Relaxed structures: Mo(110) on TiO2(100) (rutile structure)

The metal film is strained to fit the substrate, and the learned potential PET-MAD placed it. DFT then relaxed the substrate's upper half and the film's two nearest planes, with the rest of the film rigid.

The substrate's slab alone (32 O and 16 Ti atoms), relaxed in r2SCAN+rVV10:
48
Lattice="-4.5833 2.9518 0 -4.5833 -8.8555 0 0 0 28.1308" pbc="T T F"
O -7.551 -5.904 5.5
O -7.551 -2.952 5.5
O -2.967 -2.952 5.5
O -2.967 0 5.5
Ti -7.053 -4.427 6.474
Ti -2.47 -4.427 6.474
Ti -2.47 -1.475 6.474
Ti -2.47 1.476 6.474
O -5.864 -5.904 7.274
O -5.864 -2.952 7.274
O -5.864 -0.001 7.274
O -1.281 -0.001 7.274
O -8.244 -4.428 7.854
O -3.66 -4.428 7.854
O -3.66 -1.476 7.854
O -3.66 1.476 7.854
Ti -4.718 -5.903 8.718
Ti -4.718 -2.951 8.718
Ti -4.718 0.001 8.718
Ti -0.134 0.001 8.718
O -5.48 -7.38 9.639
O -5.48 -4.428 9.639
O -5.48 -1.476 9.639
O -0.897 -1.476 9.639
O -7.781 -5.904 10.172
O -3.198 -5.904 10.172
O -3.198 -2.952 10.172
O -3.198 0 10.172
Ti -7.004 -4.428 11.079
Ti -2.421 -4.428 11.079
Ti -2.421 -1.476 11.079
Ti -2.421 1.476 11.079
O -5.937 -5.904 11.932
O -5.937 -2.952 11.932
O -5.937 0 11.932
O -1.354 0 11.932
O -8.14 -4.428 12.531
O -3.557 -4.428 12.531
O -3.557 -1.476 12.531
O -3.557 1.476 12.531
Ti -4.754 -5.904 13.32
Ti -4.754 -2.952 13.32
Ti -4.754 0 13.32
Ti -0.171 0 13.32
O -5.258 -7.38 14.29
O -5.258 -4.428 14.29
O -5.258 -1.476 14.29
O -5.258 1.476 14.29

The strained film alone (32 Mo atoms), relaxed in r2SCAN+rVV10:
32
Lattice="-4.5833 2.9518 0 -4.5833 -8.8555 0 0 0 28.1308" pbc="T T F"
Mo -5.707 -6.852 16.595
Mo -7.999 -5.376 16.595
Mo -5.134 -4.269 16.595
Mo -2.27 -3.162 16.595
Mo -7.426 -2.793 16.595
Mo -4.561 -1.686 16.595
Mo -1.697 -0.579 16.595
Mo -3.989 0.896 16.595
Mo -4.276 -6.299 18.763
Mo -6.568 -4.823 18.763
Mo -3.703 -3.716 18.763
Mo -5.995 -2.24 18.763
Mo -3.13 -1.133 18.763
Mo -0.266 -0.026 18.763
Mo -5.422 0.343 18.763
Mo -2.557 1.45 18.763
Mo -5.706 -6.851 21.012
Mo -7.998 -5.376 21.012
Mo -5.133 -4.269 21.012
Mo -2.269 -3.162 21.012
Mo -7.425 -2.793 21.012
Mo -4.561 -1.686 21.012
Mo -1.696 -0.579 21.012
Mo -3.988 0.897 21.012
Mo -4.274 -6.298 23.235
Mo -6.566 -4.822 23.235
Mo -3.701 -3.715 23.235
Mo -5.993 -2.239 23.235
Mo -3.128 -1.132 23.235
Mo -0.264 -0.025 23.235
Mo -5.42 0.344 23.235
Mo -2.555 1.451 23.235
